Relaxed structures: I-42d AgAlS2(101) on P63/mmc WSe2(0001)

3 cells of AgAlS2(101) on 11 of WSe2(0001), with [010] along [1-100]; the film is strained by +2.9% and +0.1% in the plane and −1.4% along its normal. The learned potential PET-MAD placed the film on the substrate, for up to three pairs of terminations. DFT then relaxed up to 6 Å on each side of the interface, with the rest of the substrate held and the rest of the film rigid, and the same atoms of each slab alone.

The interface (24 Ag, 24 Al, 48 S, 88 Se and 44 W atoms), relaxed in r2SCAN+rVV10:
228
Lattice="0 5.7146 0 -18.1462 -2.8573 0 0 0 57.6" pbc="T T F"
Se -16.49 -1.912 6.639
Se -13.191 -1.912 6.639
Se -18.14 0.946 6.639
Se -14.841 0.946 6.639
Se -11.541 0.946 6.639
Se -8.242 0.946 6.639
Se -4.943 0.946 6.639
Se -1.643 0.946 6.639
Se -9.892 3.803 6.639
Se -6.592 3.803 6.639
Se -3.293 3.803 6.639
W -18.142 -0.959 8.303
W -14.843 -0.959 8.303
W -11.544 -0.959 8.303
W -8.245 -0.959 8.303
W -16.493 1.898 8.303
W -13.194 1.898 8.303
W -9.894 1.898 8.303
W -6.595 1.898 8.303
W -3.296 1.898 8.303
W -4.945 4.755 8.303
W -1.646 4.755 8.303
Se -16.493 -1.912 9.963
Se -13.193 -1.912 9.963
Se -18.142 0.945 9.963
Se -14.843 0.945 9.963
Se -11.544 0.945 9.963
Se -8.245 0.945 9.963
Se -4.945 0.945 9.963
Se -1.646 0.945 9.963
Se -9.894 3.802 9.963
Se -6.595 3.803 9.963
Se -3.296 3.803 9.963
Se -14.847 -0.952 13.279
Se -11.548 -0.952 13.279
Se -8.248 -0.952 13.279
Se -16.497 1.905 13.279
Se -13.197 1.905 13.279
Se -9.898 1.905 13.279
Se -6.599 1.905 13.279
Se -3.299 1.905 13.279
Se 0 1.905 13.279
Se -4.949 4.762 13.279
Se -1.65 4.762 13.279
W -16.497 -1.905 14.945
W -13.197 -1.905 14.945
W -14.847 0.952 14.945
W -11.548 0.952 14.945
W -8.248 0.952 14.945
W -4.949 0.952 14.945
W -1.65 0.952 14.945
W -9.898 3.81 14.945
W -6.599 3.81 14.945
W -3.299 3.81 14.945
W 0 3.81 14.945
Se -14.847 -0.952 16.611
Se -11.548 -0.952 16.611
Se -8.248 -0.952 16.611
Se -16.497 1.905 16.611
Se -13.197 1.905 16.611
Se -9.898 1.905 16.611
Se -6.599 1.905 16.611
Se -3.299 1.905 16.611
Se 0 1.905 16.611
Se -4.949 4.762 16.611
Se -1.65 4.762 16.611
Se -16.497 -1.905 19.821
Se -13.197 -1.905 19.821
Se -14.847 0.952 19.821
Se -11.548 0.952 19.821
Se -8.248 0.952 19.821
Se -4.949 0.952 19.821
Se -1.65 0.952 19.821
Se -9.898 3.81 19.821
Se -6.599 3.81 19.821
Se -3.299 3.81 19.821
Se 0 3.81 19.821
W -14.847 -0.952 21.487
W -11.548 -0.952 21.487
W -8.248 -0.952 21.487
W -16.497 1.905 21.487
W -13.197 1.905 21.487
W -9.898 1.905 21.487
W -6.599 1.905 21.487
W -3.299 1.905 21.487
W 0 1.905 21.487
W -4.949 4.762 21.487
W -1.65 4.762 21.487
Se -16.497 -1.905 23.153
Se -13.197 -1.905 23.153
Se -14.847 0.952 23.153
Se -11.548 0.952 23.153
Se -8.248 0.952 23.153
Se -4.949 0.952 23.153
Se -1.65 0.952 23.153
Se -9.898 3.81 23.153
Se -6.599 3.81 23.153
Se -3.299 3.81 23.153
Se 0 3.81 23.153
Se -14.863 -0.94 26.431
Se -11.568 -0.937 26.443
Se -8.271 -0.944 26.447
Se -16.52 1.916 26.413
Se -13.21 1.922 26.433
Se -3.335 1.903 26.424
Se -0.016 1.906 26.409
Se -4.977 4.759 26.436
Se -1.683 4.756 26.422
Se -9.92 1.914 26.451
Se -6.632 1.903 26.452
W -16.523 -1.898 28.09
W -13.217 -1.893 28.105
W -4.976 0.943 28.103
W -14.87 0.977 28.085
W -11.576 0.964 28.112
W -8.277 0.954 28.124
W -1.666 0.956 28.073
W -9.924 3.826 28.111
W -6.619 3.811 28.108
W -3.328 3.804 28.102
W -0.022 3.806 28.076
Se -14.872 -0.918 29.745
Se -16.536 1.903 29.741
Se -3.309 1.88 29.737
Se -1.664 4.773 29.745
Se -8.261 -0.962 29.774
Se -11.58 -0.94 29.787
Se -13.23 1.917 29.777
Se -9.932 1.929 29.774
Se -6.624 1.908 29.793
Se -0.024 1.909 29.759
Se -4.968 4.76 29.779
S -9.396 0.219 32.633
Ag -7.811 2.034 32.563
S -15.408 3.046 32.635
Ag -1.957 4.989 32.624
S -3.437 3.097 32.684
Ag -14.014 -0.746 32.773
Ag -16.792 -0.964 33.773
Ag -10.661 1.947 33.803
Ag -4.71 4.821 33.86
S -0.983 0.83 34.201
S -13.027 0.858 34.241
S -7.027 3.662 34.2
Al -8.809 -0.647 34.567
Al -14.851 2.213 34.59
Al -2.772 2.237 34.588
S -16.711 1.033 35.233
S -4.598 1.058 35.308
S -10.652 3.903 35.268
Al -12.532 -0.681 35.841
Al -6.491 2.18 35.839
Al -0.43 5.042 35.828
S -14.233 -2.104 36.275
S -8.17 0.732 36.26
S -2.111 3.606 36.274
Ag -16.237 -0.712 37.036
Ag -10.164 2.122 37.043
Ag -4.116 4.97 37.057
S -18.079 -2.357 37.696
S -12.03 0.5 37.696
S -5.981 3.357 37.696
Ag -7.863 -0.744 38.335
Ag -13.912 2.113 38.335
Ag -1.815 2.113 38.335
S -15.925 0.745 39.138
S -3.827 0.745 39.138
S -9.876 3.602 39.138
Al -11.605 -0.706 39.553
Al -17.653 2.151 39.553
Al -5.556 2.151 39.553
S -13.471 -1.85 40.155
S -7.422 1.008 40.155
S -1.373 3.865 40.155
Al -15.333 -0.705 40.765
Al -9.284 2.152 40.765
Al -3.235 5.01 40.765
S -17.056 -2.118 41.182
S -11.008 0.74 41.182
S -4.959 3.597 41.182
Ag -6.958 -0.733 41.978
Ag -13.007 2.125 41.978
Ag -0.909 2.125 41.978
S -14.881 0.5 42.616
S -2.784 0.5 42.616
S -8.833 3.357 42.616
Ag -10.715 -0.744 43.255
Ag -16.764 2.113 43.255
Ag -4.666 2.113 43.255
S -6.678 0.745 44.058
S -12.727 3.602 44.058
S -0.63 3.602 44.058
Al -14.456 -0.706 44.473
Al -8.407 2.151 44.473
Al -2.358 5.009 44.473
S -16.322 -1.85 45.075
S -10.273 1.008 45.075
S -4.225 3.865 45.075
Al -6.087 -0.705 45.685
Al -12.136 2.152 45.685
Al -0.038 2.152 45.685
S -13.859 0.739 46.103
S -1.762 0.74 46.103
S -7.81 3.597 46.103
Ag -9.797 -0.735 46.943
Ag -15.846 2.122 46.943
Ag -3.748 2.122 46.943
S -17.711 0.482 47.538
S -5.613 0.482 47.538
S -11.662 3.34 47.538
Ag -13.37 -0.587 48.243
Ag -7.321 2.27 48.243
Ag -1.272 5.127 48.243
S -15.409 -2.013 48.907
S -9.36 0.844 48.907
S -3.312 3.701 48.907
Al -17.231 -0.674 49.444
Al -5.133 -0.674 49.444
Al -11.182 2.184 49.444
Al -8.92 -1.061 49.946
Al -14.969 1.796 49.946
Al -2.872 1.796 49.946
S -12.936 0.981 50.192
S -0.839 0.981 50.192
S -6.887 3.838 50.192
S -16.575 0.782 50.975
S -4.478 0.782 50.975
S -10.526 3.639 50.975

The strained slab of I-42d AgAlS2(101) alone (24 Ag, 24 Al and 48 S atoms), relaxed in r2SCAN+rVV10:
96
Lattice="0 5.7146 0 -18.1462 -2.8573 0 0 0 32" pbc="T T F"
S -9.395 0.185 6.786
S -15.443 3.042 6.786
S -3.345 3.042 6.786
Ag -14.049 -0.83 7.201
Ag -8 2.027 7.2
Ag -1.951 4.884 7.2
Ag -16.792 -0.982 8.038
Ag -10.743 1.875 8.038
Ag -4.694 4.732 8.038
S -13.066 0.869 8.515
S -0.968 0.869 8.515
S -7.017 3.726 8.514
Al -8.855 -0.616 8.774
Al -14.904 2.241 8.774
Al -2.806 2.241 8.774
S -16.732 1.044 9.475
S -4.634 1.044 9.474
S -10.683 3.901 9.475
Al -12.554 -0.687 10.099
Al -6.505 2.17 10.099
Al -0.457 5.028 10.099
S -14.257 -2.119 10.506
S -8.209 0.739 10.506
S -2.16 3.596 10.506
Ag -16.238 -0.704 11.279
Ag -10.189 2.153 11.279
Ag -4.141 5.011 11.278
S -18.087 -2.355 11.943
S -12.038 0.502 11.943
S -5.99 3.359 11.943
Ag -7.872 -0.742 12.582
Ag -13.921 2.115 12.582
Ag -1.823 2.115 12.582
S -15.933 0.747 13.384
S -3.835 0.747 13.384
S -9.884 3.604 13.384
Al -11.613 -0.704 13.8
Al -17.662 2.154 13.8
Al -5.564 2.154 13.8
S -13.479 -1.847 14.401
S -7.43 1.01 14.401
S -1.382 3.867 14.401
Al -15.341 -0.703 15.011
Al -9.292 2.154 15.011
Al -3.244 5.012 15.011
S -17.065 -2.115 15.429
S -11.016 0.742 15.429
S -4.967 3.599 15.429
Ag -6.966 -0.73 16.224
Ag -13.015 2.127 16.224
Ag -0.917 2.127 16.224
S -14.89 0.502 16.863
S -2.792 0.502 16.863
S -8.841 3.359 16.863
Ag -10.723 -0.742 17.502
Ag -16.772 2.115 17.502
Ag -4.674 2.115 17.502
S -6.687 0.747 18.305
S -12.735 3.604 18.305
S -0.638 3.604 18.305
Al -14.464 -0.704 18.72
Al -8.415 2.154 18.72
Al -2.367 5.011 18.72
S -16.33 -1.847 19.322
S -10.282 1.01 19.322
S -4.233 3.867 19.322
Al -6.095 -0.703 19.932
Al -12.144 2.155 19.932
Al -0.046 2.154 19.932
S -13.867 0.742 20.349
S -1.77 0.742 20.349
S -7.819 3.599 20.349
Ag -9.805 -0.733 21.19
Ag -15.854 2.124 21.19
Ag -3.756 2.124 21.19
S -17.719 0.485 21.784
S -5.621 0.484 21.784
S -11.67 3.342 21.784
Ag -13.378 -0.585 22.489
Ag -7.329 2.272 22.489
Ag -1.28 5.13 22.489
S -15.417 -2.011 23.154
S -9.369 0.846 23.154
S -3.32 3.704 23.154
Al -17.239 -0.671 23.691
Al -5.142 -0.671 23.691
Al -11.19 2.186 23.691
Al -8.929 -1.059 24.192
Al -14.977 1.799 24.192
Al -2.88 1.799 24.192
S -12.944 0.983 24.438
S -0.847 0.983 24.438
S -6.896 3.84 24.438
S -16.583 0.784 25.222
S -4.486 0.784 25.222
S -10.535 3.641 25.222

The interface (24 Ag, 24 Al, 48 S, 88 Se and 44 W atoms), relaxed in r2SCAN+rVV10:
228
Lattice="0 5.7146 0 -18.1462 -2.8573 0 0 0 57.6" pbc="T T F"
Se -16.49 -1.912 6.514
Se -13.191 -1.912 6.514
Se -18.14 0.946 6.514
Se -14.841 0.946 6.514
Se -11.541 0.946 6.514
Se -8.242 0.946 6.514
Se -4.943 0.946 6.514
Se -1.643 0.946 6.514
Se -9.892 3.803 6.514
Se -6.592 3.803 6.514
Se -3.293 3.803 6.514
W -18.142 -0.959 8.177
W -14.843 -0.959 8.177
W -11.544 -0.959 8.177
W -8.245 -0.959 8.177
W -16.493 1.898 8.177
W -13.194 1.898 8.177
W -9.894 1.898 8.177
W -6.595 1.898 8.177
W -3.296 1.898 8.177
W -4.945 4.755 8.177
W -1.646 4.755 8.177
Se -16.493 -1.912 9.838
Se -13.193 -1.912 9.838
Se -18.142 0.945 9.838
Se -14.843 0.945 9.838
Se -11.544 0.945 9.838
Se -8.245 0.945 9.838
Se -4.945 0.945 9.838
Se -1.646 0.945 9.838
Se -9.894 3.802 9.838
Se -6.595 3.803 9.838
Se -3.296 3.803 9.838
Se -14.847 -0.952 13.154
Se -11.548 -0.952 13.154
Se -8.248 -0.952 13.154
Se -16.497 1.905 13.154
Se -13.197 1.905 13.154
Se -9.898 1.905 13.154
Se -6.599 1.905 13.154
Se -3.299 1.905 13.154
Se 0 1.905 13.154
Se -4.949 4.762 13.154
Se -1.65 4.762 13.154
W -16.497 -1.905 14.82
W -13.197 -1.905 14.82
W -14.847 0.952 14.82
W -11.548 0.952 14.82
W -8.248 0.952 14.82
W -4.949 0.952 14.82
W -1.65 0.952 14.82
W -9.898 3.81 14.82
W -6.599 3.81 14.82
W -3.299 3.81 14.82
W 0 3.81 14.82
Se -14.847 -0.952 16.486
Se -11.548 -0.952 16.486
Se -8.248 -0.952 16.486
Se -16.497 1.905 16.486
Se -13.197 1.905 16.486
Se -9.898 1.905 16.486
Se -6.599 1.905 16.486
Se -3.299 1.905 16.486
Se 0 1.905 16.486
Se -4.949 4.762 16.486
Se -1.65 4.762 16.486
Se -16.497 -1.905 19.696
Se -13.197 -1.905 19.696
Se -14.847 0.952 19.696
Se -11.548 0.952 19.696
Se -8.248 0.952 19.696
Se -4.949 0.952 19.696
Se -1.65 0.952 19.696
Se -9.898 3.81 19.696
Se -6.599 3.81 19.696
Se -3.299 3.81 19.696
Se 0 3.81 19.696
W -14.847 -0.952 21.362
W -11.548 -0.952 21.362
W -8.248 -0.952 21.362
W -16.497 1.905 21.362
W -13.197 1.905 21.362
W -9.898 1.905 21.362
W -6.599 1.905 21.362
W -3.299 1.905 21.362
W 0 1.905 21.362
W -4.949 4.762 21.362
W -1.65 4.762 21.362
Se -16.497 -1.905 23.028
Se -13.197 -1.905 23.028
Se -14.847 0.952 23.028
Se -11.548 0.952 23.028
Se -8.248 0.952 23.028
Se -4.949 0.952 23.028
Se -1.65 0.952 23.028
Se -9.898 3.81 23.028
Se -6.599 3.81 23.028
Se -3.299 3.81 23.028
Se 0 3.81 23.028
Se -14.861 -0.926 26.317
Se -11.559 -0.934 26.327
Se -8.266 -0.946 26.326
Se -16.508 1.932 26.311
Se -13.211 1.925 26.327
Se -9.919 1.916 26.326
Se -6.62 1.915 26.319
Se -3.317 1.919 26.308
Se -0.015 1.928 26.308
Se -4.974 4.772 26.311
Se -1.67 4.784 26.304
W -16.512 -1.878 27.98
W -13.216 -1.879 27.986
W -14.869 0.975 27.987
W -11.565 0.968 27.999
W -8.269 0.961 27.988
W -4.962 0.961 27.976
W -1.666 0.972 27.976
W -9.913 3.817 27.994
W -6.613 3.818 27.992
W -3.318 3.825 27.971
W -0.018 3.839 27.969
Se -16.521 1.933 29.646
Se -13.225 1.937 29.649
Se -6.61 1.9 29.638
Se -3.312 1.924 29.645
Se -0.018 1.943 29.63
Se -4.957 4.776 29.646
Se -1.674 4.777 29.635
Se -14.869 -0.929 29.657
Se -11.56 -0.945 29.652
Se -8.263 -0.942 29.663
Se -9.913 1.914 29.666
S -12.475 0.445 32.691
S -0.369 0.446 32.697
S -6.384 3.37 32.715
S -16.143 0.628 33.4
S -4.054 0.639 33.403
S -10.085 3.503 33.391
Al -14.12 1.479 33.629
Al -2.025 1.476 33.623
Al -8.069 4.378 33.604
Al -11.838 -1.035 34.201
Al -17.892 1.814 34.205
Al -5.793 1.847 34.203
S -7.63 0.527 34.712
S -13.667 3.349 34.719
S -1.576 3.345 34.719
Ag -15.731 -0.934 35.34
Ag -9.703 1.943 35.343
Ag -3.635 4.786 35.337
S -11.34 0.116 36.097
S -17.387 2.971 36.096
S -5.293 2.984 36.105
Ag -7.154 -1.065 36.665
Ag -13.2 1.773 36.682
Ag -1.098 1.771 36.684
S -15.193 0.366 37.511
S -3.095 0.367 37.511
S -9.14 3.23 37.512
Al -10.85 -1.07 37.943
Al -16.898 1.787 37.943
Al -4.801 1.787 37.943
S -6.667 0.644 38.544
S -12.716 3.501 38.544
S -0.618 3.501 38.544
Al -14.578 -1.069 39.154
Al -8.529 1.788 39.154
Al -2.481 4.645 39.154
S -16.302 -2.482 39.572
S -10.253 0.376 39.572
S -4.204 3.233 39.572
Ag -12.252 1.761 40.367
Ag -0.154 1.761 40.367
Ag -6.203 4.618 40.367
S -14.127 0.136 41.006
S -2.029 0.136 41.006
S -8.078 2.993 41.006
Ag -9.96 -1.108 41.645
Ag -16.009 1.749 41.645
Ag -3.911 1.749 41.645
S -18.021 0.381 42.448
S -5.923 0.381 42.448
S -11.972 3.238 42.448
Al -13.701 -1.07 42.863
Al -7.652 1.787 42.863
Al -1.604 4.645 42.863
S -15.567 -2.214 43.465
S -9.519 0.644 43.465
S -3.47 3.501 43.465
Al -17.43 -1.069 44.075
Al -11.381 1.788 44.075
Al -5.332 4.646 44.075
S -13.104 0.376 44.492
S -1.007 0.376 44.492
S -7.055 3.233 44.492
Ag -9.054 -1.097 45.288
Ag -15.103 1.761 45.288
Ag -3.006 1.761 45.288
S -16.978 0.136 45.926
S -4.88 0.136 45.926
S -10.929 2.993 45.926
Ag -12.768 -1.068 46.589
Ag -6.719 1.789 46.589
Ag -0.67 4.646 46.589
S -8.702 0.377 47.36
S -14.751 3.234 47.36
S -2.653 3.234 47.36
Al -16.463 -1.057 47.768
Al -10.414 1.801 47.768
Al -4.365 4.658 47.768
S -12.282 0.671 48.399
S -0.185 0.671 48.399
S -6.234 3.528 48.399
Al -8.058 -0.978 49.098
Al -14.106 1.88 49.098
Al -2.009 1.879 49.098
S -15.951 0.511 49.342
S -3.854 0.511 49.342
S -9.903 3.368 49.342
Ag -12.236 -1.38 49.82
Ag -6.187 1.477 49.82
Ag -0.139 4.335 49.82
Ag -14.998 -1.226 50.624
Ag -8.949 1.632 50.624
Ag -2.9 4.489 50.624
S -7.539 -0.18 51.094
S -13.587 2.677 51.094
S -1.49 2.677 51.094

The strained slab of I-42d AgAlS2(101) alone (24 Ag, 24 Al and 48 S atoms), relaxed in r2SCAN+rVV10:
96
Lattice="0 5.7146 0 -18.1462 -2.8573 0 0 0 32" pbc="T T F"
S -12.469 0.409 6.771
S -0.371 0.409 6.771
S -6.421 3.266 6.772
S -16.108 0.619 7.563
S -4.01 0.619 7.563
S -10.06 3.476 7.563
Al -14.075 1.447 7.774
Al -1.978 1.447 7.774
Al -8.027 4.304 7.774
Al -11.817 -1.037 8.314
Al -17.865 1.82 8.314
Al -5.768 1.82 8.314
S -7.587 0.474 8.843
S -13.635 3.331 8.843
S -1.538 3.331 8.843
Ag -15.697 -0.971 9.491
Ag -9.648 1.886 9.492
Ag -3.599 4.744 9.492
S -11.347 0.113 10.22
S -17.396 2.97 10.22
S -5.298 2.97 10.22
Ag -7.161 -1.097 10.817
Ag -13.21 1.76 10.817
Ag -1.112 1.76 10.816
S -15.208 0.366 11.643
S -3.11 0.366 11.643
S -9.159 3.224 11.643
Al -10.871 -1.075 12.071
Al -16.92 1.782 12.071
Al -4.822 1.782 12.071
S -6.689 0.638 12.673
S -12.738 3.496 12.673
S -0.64 3.495 12.673
Al -14.6 -1.074 13.283
Al -8.551 1.783 13.283
Al -2.502 4.64 13.283
S -16.323 -2.487 13.7
S -10.274 0.37 13.7
S -4.226 3.227 13.7
Ag -12.273 1.755 14.496
Ag -0.176 1.755 14.496
Ag -6.225 4.612 14.496
S -14.148 0.13 15.134
S -2.051 0.13 15.134
S -8.099 2.988 15.134
Ag -9.982 -1.114 15.773
Ag -16.03 1.744 15.773
Ag -3.933 1.744 15.773
S -18.043 0.375 16.576
S -5.945 0.375 16.576
S -11.994 3.233 16.576
Al -13.723 -1.075 16.991
Al -7.674 1.782 16.991
Al -1.625 4.639 16.991
S -15.589 -2.219 17.593
S -9.54 0.638 17.593
S -3.491 3.495 17.593
Al -17.451 -1.074 18.203
Al -11.402 1.783 18.203
Al -5.354 4.64 18.203
S -13.126 0.37 18.621
S -1.028 0.37 18.621
S -7.077 3.227 18.621
Ag -9.076 -1.102 19.416
Ag -15.125 1.755 19.416
Ag -3.027 1.755 19.416
S -17 0.13 20.055
S -4.902 0.13 20.055
S -10.951 2.988 20.055
Ag -12.789 -1.074 20.717
Ag -6.74 1.784 20.717
Ag -0.692 4.641 20.717
S -8.724 0.372 21.488
S -14.773 3.229 21.488
S -2.675 3.229 21.488
Al -16.484 -1.062 21.896
Al -10.436 1.795 21.896
Al -4.387 4.652 21.896
S -12.304 0.665 22.527
S -0.206 0.665 22.527
S -6.255 3.523 22.527
Al -8.079 -0.983 23.226
Al -14.128 1.874 23.226
Al -2.03 1.874 23.226
S -15.973 0.505 23.471
S -3.876 0.505 23.471
S -9.924 3.362 23.471
Ag -12.258 -1.385 23.949
Ag -6.209 1.472 23.949
Ag -0.16 4.329 23.949
Ag -15.019 -1.231 24.753
Ag -8.97 1.626 24.753
Ag -2.922 4.484 24.753
S -7.56 -0.186 25.223
S -13.609 2.672 25.223
S -1.511 2.672 25.223
